Relaxed point defects in Bi2WO6 (Pca21)

Each is one defect in a periodic cell, named by the atoms that it adds and removes. Nearby atoms may have rearranged, and its site needn't be the most stable one. Unless it was free, the lattice is the bulk crystal's, which may come from another functional.

Pd in place of one Bi atom (Bi31O96PdW16, charge +2, atomic moments summing to 0.9 μB), loosely relaxed in r2SCAN:
144
Lattice="0 0 -10.9997 10.9602 0 -5.4998 0 -16.569 0" pbc="T T T"
O 10.563 -2.413 -16.029
O 9.545 -0.008 -15.004
O 9.741 -12.788 -14.915
O 9.412 -8.007 -14.798
O 10.749 -8.363 -14.742
O 9.639 -4.46 -14.693
Bi 8.12 -15.294 -13.792
Bi 10.841 -1.277 -13.768
Bi 8.171 -9.607 -13.705
W 5.504 -12.423 -13.648
W 8.24 -4.146 -13.625
O 5.057 -10.627 -13.289
O 5.924 -14.181 -13.193
O 10.452 -10.7 -13.224
O 7.737 -5.899 -13.237
O 8.651 -2.355 -13.193
O 4.186 -16.559 -12.252
O 6.93 -16.564 -12.259
O 6.742 -8.296 -12.333
O 4.063 -8.242 -12.35
O 9.669 0 -12.255
O 3.954 -12.737 -12.154
O 9.352 -8.406 -12.229
O 9.428 -12.823 -12.144
O 6.744 -3.779 -12.087
O 6.791 -12.028 -11.935
O 4.073 -4.514 -11.94
O 9.557 -4.496 -11.944
Bi 2.707 -6.884 -11.303
Bi 10.804 -9.536 -11.185
Bi 5.304 -9.546 -11.103
Bi 8.101 -7.007 -11.123
Bi 8.355 -1.291 -11.056
Bi 0.122 -15.329 -11.011
Bi 5.618 -15.294 -11.029
Bi 2.875 -1.254 -11.015
W 2.714 -12.431 -10.892
W 8.205 -12.438 -10.892
W 5.478 -4.118 -10.866
W 10.949 -4.149 -10.871
W 0.018 -4.194 -10.813
O 2.33 -14.202 -10.476
O 3.166 -10.657 -10.48
O 8.734 -10.683 -10.492
O 5.893 -5.9 -10.463
O 5.076 -2.342 -10.462
O 7.773 -14.198 -10.447
O 10.529 -2.377 -10.446
O 0.58 -5.929 -10.247
O 4.063 -8.267 -9.556
O 6.857 -8.296 -9.587
O 4.054 -16.544 -9.492
O 9.644 -8.255 -9.541
O 1.313 -0.014 -9.494
O 6.796 0.001 -9.497
O 9.542 -0.008 -9.495
O 4.274 -12.779 -9.41
O 9.754 -12.823 -9.407
O 7.012 -3.778 -9.35
O 1.499 -3.715 -9.3
O 1.441 -12.097 -9.173
O 6.925 -12.054 -9.174
O 9.664 -4.521 -9.178
O 4.169 -4.41 -9.17
Pd 0.938 -7.016 -8.552
Bi 8.308 -9.541 -8.388
Bi 5.569 -6.995 -8.369
Bi 2.615 -15.297 -8.276
Bi 8.13 -15.317 -8.289
Bi 3.029 -9.651 -8.254
Bi 10.86 -1.279 -8.286
Bi 5.378 -1.237 -8.278
W 5.502 -12.455 -8.146
W 0 -12.445 -8.147
W 8.255 -4.158 -8.118
W 2.774 -4.044 -8.094
O 4.961 -10.627 -7.811
O 10.556 -10.636 -7.848
O 7.756 -5.943 -7.76
O 0.408 -14.226 -7.71
O 5.914 -14.204 -7.733
O 2.334 -5.888 -7.743
O 3.172 -2.29 -7.691
O 8.717 -2.419 -7.647
O 1.307 -8.174 -6.911
O 4.039 -8.321 -6.776
O 6.755 -8.285 -6.828
O 9.507 -8.34 -6.758
O 1.438 -0.018 -6.752
O 6.933 -0.009 -6.751
O 4.184 -16.533 -6.74
O 3.991 -12.765 -6.65
O 9.456 -12.715 -6.662
O 9.669 -0.011 -6.746
O 1.293 -3.791 -6.559
O 6.767 -3.804 -6.599
O 6.775 -12.028 -6.453
O 1.314 -12.096 -6.443
O 9.621 -4.648 -6.42
O 4.07 -4.46 -6.446
Bi 10.831 -9.785 -5.855
Bi 8.045 -6.972 -5.668
Bi 5.393 -9.546 -5.551
Bi 2.603 -6.992 -5.582
Bi 0.138 -15.3 -5.547
Bi 5.623 -15.295 -5.528
Bi 8.358 -1.287 -5.538
Bi 2.883 -1.237 -5.508
W 2.733 -12.45 -5.401
W 8.203 -12.401 -5.404
W 5.486 -4.111 -5.377
O 2.349 -14.227 -4.99
O 7.811 -14.181 -4.997
O 3.182 -10.661 -5.006
O 8.704 -10.633 -5.003
O 5.932 -5.913 -5.024
O 5.095 -2.332 -4.981
O 0.464 -5.92 -4.947
O 1.456 -8.28 -4.066
O 4.195 -8.284 -4.074
O 6.916 -8.295 -4.055
O 6.802 -16.562 -3.999
O 4.078 -16.544 -3.987
O 1.335 -0.011 -3.997
O 4.277 -12.781 -3.902
O 6.968 -3.789 -3.851
O 1.485 -3.79 -3.814
O 1.469 -12.145 -3.68
O 6.938 -12.07 -3.69
O 4.18 -4.438 -3.696
Bi 2.889 -9.582 -2.909
Bi 0.119 -7.01 -2.884
Bi 5.614 -6.975 -2.875
Bi 2.644 -15.315 -2.77
Bi 5.4 -1.249 -2.774
W 0.03 -12.492 -2.662
W 2.773 -4.112 -2.618
O 2.387 -5.975 -2.308
O 0.417 -14.231 -2.205
O 3.16 -2.359 -2.185
O 1.321 -8.298 -1.203
O 1.451 -0.006 -1.241
O 1.322 -3.939 -1.041
O 1.273 -12.056 -0.935

Ta in place of one W atom (Bi32O96TaW15, charge +1), loosely relaxed in r2SCAN:
144
Lattice="0 0 -10.9997 10.9602 0 -5.4998 0 -16.569 0" pbc="T T T"
Ta 10.925 -3.89 -16.42
O 10.581 -2.095 -15.896
O 9.619 -8.283 -15.048
O 9.504 -16.454 -14.947
O 9.768 -12.775 -14.931
O 9.548 -4.389 -14.834
Bi 8.325 -9.6 -13.827
Bi 10.854 -1.205 -13.77
Bi 8.056 -15.226 -13.742
W 8.196 -4.1 -13.67
W 5.481 -12.415 -13.646
O 5.054 -10.625 -13.28
O 10.513 -10.646 -13.282
O 7.778 -5.887 -13.29
O 8.628 -2.311 -13.272
O 5.836 -14.199 -13.206
O 4.158 -16.542 -12.26
O 6.89 -16.549 -12.255
O 4.025 -8.267 -12.299
O 6.768 -8.268 -12.28
O 9.536 -8.282 -12.318
O 9.628 -16.488 -12.24
O 9.405 -12.759 -12.176
O 3.919 -12.717 -12.175
O 6.776 -3.737 -12.072
O 4.135 -4.533 -11.963
O 9.539 -4.457 -12.018
O 6.735 -12.089 -11.916
Bi 0.128 -15.277 -11.062
Bi 5.343 -9.551 -11.098
Bi 10.809 -9.583 -11.064
Bi 2.613 -7.03 -11.123
Bi 8.089 -7.018 -11.075
Bi 2.853 -1.254 -11.052
Bi 8.334 -1.258 -11.076
Bi 5.584 -15.292 -11.028
W 2.698 -12.407 -10.898
W 8.181 -12.433 -10.899
W 5.477 -4.085 -10.877
W 10.932 -4.122 -10.932
O 0.377 -5.912 -10.627
O 2.305 -14.195 -10.497
O 7.803 -14.21 -10.467
O 3.149 -10.626 -10.507
O 8.636 -10.648 -10.536
O 10.527 -2.351 -10.497
O 5.056 -2.32 -10.466
O 6.088 -5.745 -10.325
O 4.159 -8.258 -9.552
O 9.616 -8.302 -9.568
O 1.303 -16.524 -9.502
O 4.031 -16.54 -9.515
O 1.4 -8.266 -9.547
O 6.884 -8.276 -9.546
O 6.773 -0.014 -9.496
O 9.497 -0.03 -9.465
O 4.268 -12.766 -9.432
O 9.759 -12.758 -9.432
O 1.445 -3.838 -9.431
O 6.937 -12.091 -9.163
O 9.67 -4.491 -9.205
O 4.145 -4.437 -9.215
O 7.177 -3.382 -9.183
O 1.472 -12.094 -9.146
Bi 2.838 -9.561 -8.362
Bi 2.622 -15.261 -8.303
Bi 8.095 -15.316 -8.279
Bi 8.309 -9.575 -8.345
Bi 5.552 -7.06 -8.29
Bi 5.329 -1.265 -8.299
Bi 10.931 -1.211 -8.297
W 5.481 -12.424 -8.154
Bi 0.082 -7.074 -8.244
W 2.713 -4.131 -8.169
W 0.007 -12.423 -8.147
W 8.296 -4.245 -8.065
O 5.023 -10.645 -7.789
O 10.518 -10.638 -7.786
O 7.897 -5.969 -7.808
O 2.292 -5.909 -7.773
O 3.093 -2.337 -7.765
O 0.4 -14.199 -7.686
O 5.868 -14.202 -7.709
O 4.162 -16.539 -6.772
O 1.277 -8.295 -6.796
O 4.019 -8.283 -6.809
O 6.754 -8.328 -6.807
O 9.48 -8.333 -6.797
O 9.328 -3.339 -6.785
O 6.917 -0.019 -6.751
O 9.625 -0.027 -6.756
O 1.444 -16.515 -6.74
O 3.925 -12.745 -6.668
O 9.414 -12.74 -6.672
O 1.232 -3.779 -6.662
O 6.742 -3.842 -6.617
O 4.031 -4.45 -6.487
O 1.254 -12.079 -6.404
O 6.744 -12.068 -6.421
O 10.269 -5.711 -6.097
Bi 5.601 -15.282 -5.569
Bi 0.113 -15.243 -5.562
Bi 5.314 -9.584 -5.596
Bi 10.816 -9.584 -5.607
Bi 2.594 -7.009 -5.581
Bi 2.865 -1.258 -5.574
Bi 8.094 -7.121 -5.505
W 2.704 -12.418 -5.394
W 8.184 -12.423 -5.401
W 5.432 -4.138 -5.399
Bi 8.362 -1.163 -5.352
O 0.43 -5.905 -5.058
O 2.324 -14.2 -4.959
O 7.8 -14.197 -4.978
O 3.149 -10.633 -5.021
O 8.64 -10.648 -4.986
O 5.863 -5.918 -5.007
O 5.047 -2.341 -5.01
O 1.43 -8.315 -4.076
O 4.158 -8.272 -4.057
O 1.311 -16.556 -3.997
O 4.04 -16.544 -4.018
O 6.797 -16.54 -3.995
O 6.878 -8.343 -4.018
O 4.267 -12.741 -3.926
O 1.5 -3.754 -3.922
O 6.881 -3.764 -3.843
O 1.468 -12.084 -3.652
O 6.946 -12.105 -3.651
O 4.137 -4.465 -3.717
Bi 2.859 -9.568 -2.864
Bi 0.105 -7.027 -2.859
Bi 5.592 -6.998 -2.864
Bi 2.645 -15.266 -2.807
Bi 5.333 -1.264 -2.804
W 0.006 -12.42 -2.651
W 2.711 -4.105 -2.658
O 2.268 -5.88 -2.254
O 0.406 -14.198 -2.208
O 3.221 -2.343 -2.23
O 1.273 -8.285 -1.308
O 1.417 -0.005 -1.288
O 1.289 -3.656 -1.18
O 1.25 -12.06 -0.908

Ta in place of one W atom (Bi32O96TaW15, charge +3), loosely relaxed in r2SCAN:
144
Lattice="0 0 -10.9997 10.9602 0 -5.4998 0 -16.569 0" pbc="T T T"
Ta 10.882 -3.873 -16.439
O 10.643 -2.102 -15.889
O 9.624 -8.286 -15.049
O 9.512 -16.456 -14.945
O 9.772 -12.745 -14.919
O 9.5 -4.478 -14.924
Bi 8.326 -9.595 -13.83
Bi 10.876 -1.184 -13.75
Bi 8.069 -15.218 -13.734
W 8.199 -4.126 -13.689
W 5.499 -12.412 -13.641
O 5.061 -10.605 -13.29
O 10.527 -10.613 -13.264
O 7.773 -5.908 -13.285
O 8.674 -2.374 -13.261
O 5.85 -14.188 -13.2
O 4.142 -16.532 -12.258
O 6.887 -16.546 -12.259
O 4.035 -8.272 -12.295
O 6.773 -8.253 -12.294
O 9.55 -8.256 -12.308
O 9.621 -16.482 -12.242
O 3.925 -12.701 -12.177
O 9.417 -12.719 -12.161
O 6.751 -3.756 -12.084
O 4.088 -4.601 -12.014
O 9.552 -4.534 -12.001
O 6.746 -12.059 -11.911
Bi 0.119 -15.239 -11.055
Bi 5.388 -9.553 -11.103
Bi 10.818 -9.606 -11.108
Bi 2.655 -7.06 -11.098
Bi 8.082 -6.963 -11.112
Bi 8.327 -1.25 -11.074
Bi 5.579 -15.285 -11.028
Bi 2.831 -1.218 -11.02
W 2.708 -12.397 -10.896
W 8.188 -12.406 -10.886
W 5.423 -4.099 -10.921
W 10.895 -4.134 -10.866
O 0.337 -5.963 -10.826
O 10.565 -2.35 -10.613
O 2.31 -14.18 -10.489
O 7.805 -14.183 -10.472
O 3.171 -10.614 -10.501
O 8.651 -10.602 -10.523
O 5.011 -2.343 -10.502
O 6.073 -5.738 -10.34
O 1.419 -8.279 -9.572
O 6.916 -8.261 -9.552
O 4.172 -8.24 -9.574
O 1.31 -16.5 -9.501
O 4.022 -16.54 -9.514
O 9.693 -8.216 -9.5
O 6.76 -0.021 -9.499
O 9.486 -0.036 -9.47
O 4.282 -12.754 -9.431
O 9.766 -12.74 -9.427
O 1.347 -3.978 -9.381
O 4.087 -4.452 -9.265
O 6.954 -12.068 -9.155
O 9.627 -4.345 -9.177
O 1.478 -12.07 -9.14
O 7.112 -3.331 -9.13
Bi 2.868 -9.587 -8.392
Bi 8.08 -15.312 -8.283
Bi 2.627 -15.239 -8.291
Bi 8.32 -9.55 -8.341
Bi 0.108 -7.102 -8.254
Bi 5.579 -7.035 -8.31
Bi 5.33 -1.271 -8.304
Bi 10.923 -1.162 -8.256
W 5.494 -12.415 -8.154
W 2.681 -4.197 -8.169
W 0.016 -12.405 -8.138
W 8.243 -4.187 -8.031
O 5.032 -10.627 -7.794
O 10.511 -10.63 -7.767
O 2.358 -6.008 -7.791
O 7.873 -5.925 -7.843
O 2.989 -2.402 -7.751
O 0.408 -14.173 -7.679
O 5.877 -14.192 -7.711
O 4.152 -16.558 -6.776
O 1.275 -8.295 -6.79
O 4.042 -8.282 -6.807
O 6.786 -8.308 -6.804
O 9.528 -8.281 -6.823
O 6.909 -0.028 -6.753
O 1.433 -16.496 -6.741
O 3.932 -12.729 -6.668
O 9.42 -12.738 -6.664
O 9.305 -3.334 -6.718
O 9.624 -0.002 -6.748
O 1.265 -4.018 -6.56
O 6.75 -3.813 -6.57
O 4.064 -4.494 -6.524
O 6.749 -12.056 -6.417
O 1.263 -12.044 -6.393
O 10.368 -5.793 -6.376
Bi 5.59 -15.288 -5.576
Bi 0.1 -15.232 -5.553
Bi 5.345 -9.595 -5.613
Bi 10.786 -9.608 -5.606
Bi 2.661 -7.032 -5.613
Bi 2.845 -1.249 -5.561
Bi 8.088 -7.097 -5.499
W 2.713 -12.411 -5.391
W 8.188 -12.423 -5.399
W 5.415 -4.147 -5.389
Bi 8.351 -1.159 -5.351
O 2.326 -14.185 -4.96
O 7.804 -14.191 -4.976
O 3.18 -10.625 -5.004
O 8.655 -10.627 -5.001
O 5.886 -5.927 -5.006
O 4.988 -2.377 -4.977
O 0.315 -5.951 -4.765
O 1.463 -8.341 -4.063
O 4.175 -8.286 -4.069
O 1.3 -16.536 -3.99
O 4.037 -16.531 -4.019
O 6.804 -16.537 -4
O 6.898 -8.325 -4.035
O 4.284 -12.733 -3.921
O 1.447 -3.734 -3.874
O 6.854 -3.766 -3.811
O 4.065 -4.535 -3.738
O 1.48 -12.065 -3.644
O 6.962 -12.092 -3.647
Bi 2.925 -9.633 -2.876
Bi 5.587 -6.997 -2.868
Bi 2.642 -15.244 -2.807
Bi 0.23 -7.11 -2.845
Bi 5.33 -1.245 -2.794
W 0.014 -12.406 -2.646
W 2.685 -4.091 -2.647
O 2.102 -5.923 -2.291
O 3.212 -2.36 -2.26
O 0.413 -14.181 -2.202
O 1.396 -16.557 -1.287
O 1.265 -8.284 -1.324
O 1.307 -3.658 -1.14
O 1.257 -12.043 -0.899

Ta in place of one W atom (Bi32O96TaW15, atomic moments summing to 0.9 μB), loosely relaxed in r2SCAN:
144
Lattice="0 0 -10.9997 10.9602 0 -5.4998 0 -16.569 0" pbc="T T T"
Ta 10.929 -4.144 -15.991
O 10.532 -2.238 -15.892
O 9.516 -16.495 -14.978
O 9.661 -8.3 -15.024
O 9.772 -12.777 -14.895
O 9.499 -4.523 -14.781
Bi 8.102 -15.267 -13.768
Bi 8.353 -9.573 -13.81
Bi 5.617 -7.01 -13.805
Bi 10.823 -1.226 -13.785
W 5.503 -12.429 -13.626
W 8.099 -4.092 -13.519
O 5.065 -10.645 -13.267
O 8.631 -2.313 -13.274
O 5.868 -14.216 -13.184
O 10.524 -10.651 -13.247
O 7.752 -5.92 -13.244
O 4.043 -8.278 -12.287
O 6.788 -8.294 -12.284
O 9.522 -8.3 -12.273
O 6.894 -0.042 -12.263
O 9.644 -16.509 -12.226
O 4.169 -0.043 -12.241
O 9.432 -12.764 -12.143
O 3.948 -12.74 -12.149
O 9.549 -4.431 -12.074
O 6.736 -3.759 -12.121
O 4.095 -4.461 -12.043
O 6.761 -12.091 -11.896
Bi 5.344 -9.554 -11.084
Bi 10.827 -9.57 -11.055
Bi 8.093 -7.013 -11.07
Bi 0.134 -15.27 -11.042
Bi 5.606 -15.32 -11.03
Bi 2.568 -7.017 -11
Bi 8.383 -1.258 -11.026
W 2.724 -12.416 -10.877
W 8.201 -12.439 -10.875
W 10.954 -4.158 -10.947
Bi 2.84 -1.233 -10.945
W 5.423 -4.131 -10.841
O 7.806 -14.224 -10.465
O 8.657 -10.66 -10.49
O 3.179 -10.64 -10.49
O 5.926 -5.914 -10.535
O 10.625 -2.358 -10.508
O 5.046 -2.331 -10.471
O 2.341 -14.194 -10.446
O 0.516 -6.009 -10.448
O 1.315 -16.528 -9.464
O 4.065 -16.523 -9.467
O 1.455 -8.355 -9.508
O 4.193 -8.293 -9.506
O 6.924 -8.287 -9.533
O 9.649 -8.298 -9.523
O 6.814 -0.027 -9.512
O 9.54 -0.014 -9.489
O 4.294 -12.755 -9.402
O 9.768 -12.784 -9.402
O 9.573 -4.455 -9.38
O 1.564 -3.769 -9.442
O 6.926 -3.769 -9.372
O 4.149 -4.469 -9.286
O 1.477 -12.085 -9.137
O 6.971 -12.114 -9.135
Bi 2.626 -15.257 -8.25
Bi 8.119 -15.32 -8.286
Bi 2.894 -9.591 -8.301
Bi 8.332 -9.569 -8.323
Bi 0.139 -7.057 -8.315
Bi 5.604 -7.022 -8.325
Bi 5.365 -1.268 -8.276
Bi 10.877 -1.311 -8.267
W 8.245 -4.129 -8.196
W 0.027 -12.425 -8.12
W 5.512 -12.43 -8.125
W 2.822 -4.158 -8.056
O 10.517 -10.653 -7.76
O 2.361 -5.952 -7.799
O 0.43 -14.197 -7.673
O 5.888 -14.217 -7.691
O 5.089 -10.647 -7.749
O 7.87 -5.9 -7.747
O 8.723 -2.386 -7.707
O 3.181 -2.342 -7.731
O 1.323 -8.331 -6.773
O 4.061 -8.266 -6.779
O 6.788 -8.276 -6.779
O 9.523 -8.284 -6.788
O 9.679 -16.556 -6.749
O 1.461 -16.535 -6.72
O 4.185 -16.549 -6.741
O 9.836 -4.614 -6.71
O 1.268 -3.849 -6.721
O 6.936 0 -6.749
O 9.44 -12.773 -6.639
O 3.953 -12.75 -6.65
O 6.835 -3.801 -6.624
O 4.151 -4.482 -6.536
O 1.286 -12.069 -6.395
O 6.767 -12.107 -6.39
Bi 5.625 -15.289 -5.561
Bi 10.828 -9.569 -5.58
Bi 5.352 -9.544 -5.553
Bi 2.596 -7.027 -5.571
Bi 8.09 -7.017 -5.553
Bi 0.142 -15.284 -5.5
Bi 2.873 -1.258 -5.54
Bi 8.419 -1.277 -5.517
W 2.73 -12.415 -5.374
W 8.21 -12.439 -5.37
W 5.552 -4.116 -5.394
O 0.366 -5.956 -5.091
O 8.657 -10.66 -4.997
O 3.186 -10.637 -4.998
O 5.952 -5.915 -5.016
O 5.08 -2.342 -5.038
O 2.34 -14.192 -4.94
O 7.819 -14.224 -4.942
O 1.329 -16.566 -3.984
O 1.436 -8.266 -4.015
O 4.169 -8.262 -4.04
O 6.921 -8.292 -4.027
O 1.554 -3.918 -4.01
O 4.045 -0.011 -3.979
O 6.786 -0.002 -3.966
O 4.293 -12.757 -3.909
O 6.911 -3.765 -3.865
O 4.215 -4.474 -3.75
O 1.472 -12.077 -3.644
O 6.969 -12.116 -3.63
Bi 2.635 -15.308 -2.77
Bi 2.865 -9.531 -2.81
Bi 0.074 -7.016 -2.8
Bi 5.421 -1.228 -2.79
W 2.779 -4.198 -2.721
W 0.024 -12.427 -2.631
O 0.433 -14.202 -2.194
O 2.203 -5.84 -2.152
O 2.698 -2.507 -2.036
O 0.178 -3.887 -1.47
O 1.294 -8.278 -1.277
O 1.452 -16.552 -1.215
O 1.279 -12.071 -0.896

Ta in place of one W atom (Bi32O96TaW15, charge +2, atomic moments summing to 0.9 μB), loosely relaxed in r2SCAN:
144
Lattice="0 0 -10.9997 10.9602 0 -5.4998 0 -16.569 0" pbc="T T T"
Ta 10.917 -3.847 -16.399
O 10.622 -2.067 -15.909
O 9.621 -8.283 -15.046
O 9.505 -16.45 -14.943
O 9.768 -12.769 -14.929
O 9.55 -4.41 -14.862
Bi 8.332 -9.611 -13.832
Bi 8.055 -15.223 -13.738
W 8.198 -4.106 -13.679
Bi 10.863 -1.18 -13.749
W 5.485 -12.415 -13.646
O 5.056 -10.62 -13.278
O 10.514 -10.638 -13.279
O 7.782 -5.892 -13.296
O 8.642 -2.334 -13.266
O 5.837 -14.198 -13.209
O 6.885 -16.551 -12.258
O 4.152 -16.545 -12.258
O 4.042 -8.272 -12.301
O 6.774 -8.264 -12.289
O 9.547 -8.279 -12.315
O 9.627 -16.486 -12.236
O 3.918 -12.718 -12.179
O 9.407 -12.749 -12.174
O 6.753 -3.744 -12.096
O 4.115 -4.574 -11.971
O 9.537 -4.483 -12.01
O 6.737 -12.085 -11.915
Bi 0.125 -15.264 -11.058
Bi 5.369 -9.561 -11.1
Bi 10.81 -9.603 -11.074
Bi 2.643 -7.074 -11.124
Bi 8.095 -7.008 -11.086
Bi 8.327 -1.256 -11.067
Bi 5.581 -15.292 -11.028
Bi 2.843 -1.238 -11.036
W 2.701 -12.405 -10.9
W 8.182 -12.429 -10.898
W 5.457 -4.092 -10.898
W 10.92 -4.133 -10.914
O 0.354 -5.945 -10.674
O 2.306 -14.191 -10.492
O 7.804 -14.207 -10.474
O 3.161 -10.624 -10.511
O 8.638 -10.636 -10.537
O 10.522 -2.367 -10.498
O 5.046 -2.337 -10.47
O 6.104 -5.725 -10.314
O 1.408 -8.273 -9.551
O 4.162 -8.252 -9.569
O 9.639 -8.288 -9.561
O 1.305 -16.511 -9.496
O 4.03 -16.54 -9.513
O 6.894 -8.266 -9.547
O 6.77 -0.015 -9.497
O 9.495 -0.028 -9.468
O 4.272 -12.764 -9.433
O 9.76 -12.752 -9.433
O 1.414 -3.873 -9.413
O 6.943 -12.09 -9.163
O 4.121 -4.453 -9.228
O 9.677 -4.493 -9.179
O 7.21 -3.335 -9.168
O 1.473 -12.085 -9.147
Bi 2.85 -9.578 -8.377
Bi 2.626 -15.25 -8.299
Bi 8.091 -15.31 -8.282
Bi 8.315 -9.575 -8.35
Bi 5.559 -7.049 -8.295
Bi 5.332 -1.264 -8.297
Bi 10.927 -1.194 -8.286
W 5.486 -12.425 -8.157
Bi 0.092 -7.112 -8.221
W 2.707 -4.149 -8.162
W 0.01 -12.42 -8.147
W 8.295 -4.233 -8.052
O 5.03 -10.64 -7.794
O 10.512 -10.637 -7.781
O 7.868 -5.954 -7.794
O 2.293 -5.932 -7.764
O 3.073 -2.357 -7.761
O 0.404 -14.192 -7.686
O 5.869 -14.202 -7.71
O 4.159 -16.546 -6.77
O 1.28 -8.308 -6.788
O 4.023 -8.287 -6.814
O 6.754 -8.326 -6.806
O 9.481 -8.329 -6.798
O 9.621 -0.015 -6.755
O 1.439 -16.51 -6.739
O 3.925 -12.739 -6.671
O 9.414 -12.742 -6.669
O 9.321 -3.355 -6.75
O 6.913 -0.019 -6.75
O 1.231 -3.823 -6.638
O 6.728 -3.821 -6.62
O 4.03 -4.468 -6.492
O 1.254 -12.07 -6.402
O 6.744 -12.068 -6.42
O 10.294 -5.76 -6.123
Bi 5.594 -15.282 -5.566
Bi 0.108 -15.238 -5.554
Bi 5.311 -9.599 -5.608
Bi 10.806 -9.604 -5.613
Bi 2.614 -7.015 -5.592
Bi 2.859 -1.256 -5.568
Bi 8.074 -7.141 -5.511
W 2.704 -12.418 -5.395
W 8.184 -12.426 -5.401
W 5.428 -4.138 -5.404
Bi 8.347 -1.142 -5.351
O 2.325 -14.196 -4.959
O 7.797 -14.197 -4.975
O 3.154 -10.63 -5.019
O 8.641 -10.644 -4.989
O 0.41 -5.929 -5.003
O 5.886 -5.922 -5.022
O 5.028 -2.356 -4.999
O 1.439 -8.327 -4.075
O 4.166 -8.281 -4.06
O 1.306 -16.551 -3.993
O 4.036 -16.544 -4.016
O 6.795 -16.54 -3.996
O 6.886 -8.343 -4.031
O 4.271 -12.735 -3.927
O 1.496 -3.769 -3.911
O 6.89 -3.765 -3.853
O 1.469 -12.077 -3.652
O 4.133 -4.496 -3.716
O 6.949 -12.1 -3.649
Bi 2.878 -9.596 -2.872
Bi 0.147 -7.045 -2.882
Bi 5.593 -6.999 -2.87
Bi 2.642 -15.261 -2.804
Bi 5.332 -1.256 -2.796
W 0.008 -12.418 -2.651
W 2.712 -4.118 -2.657
O 2.238 -5.909 -2.258
O 0.407 -14.195 -2.21
O 3.212 -2.369 -2.218
O 1.274 -8.295 -1.314
O 1.412 0.001 -1.283
O 1.273 -3.697 -1.169
O 1.252 -12.056 -0.908
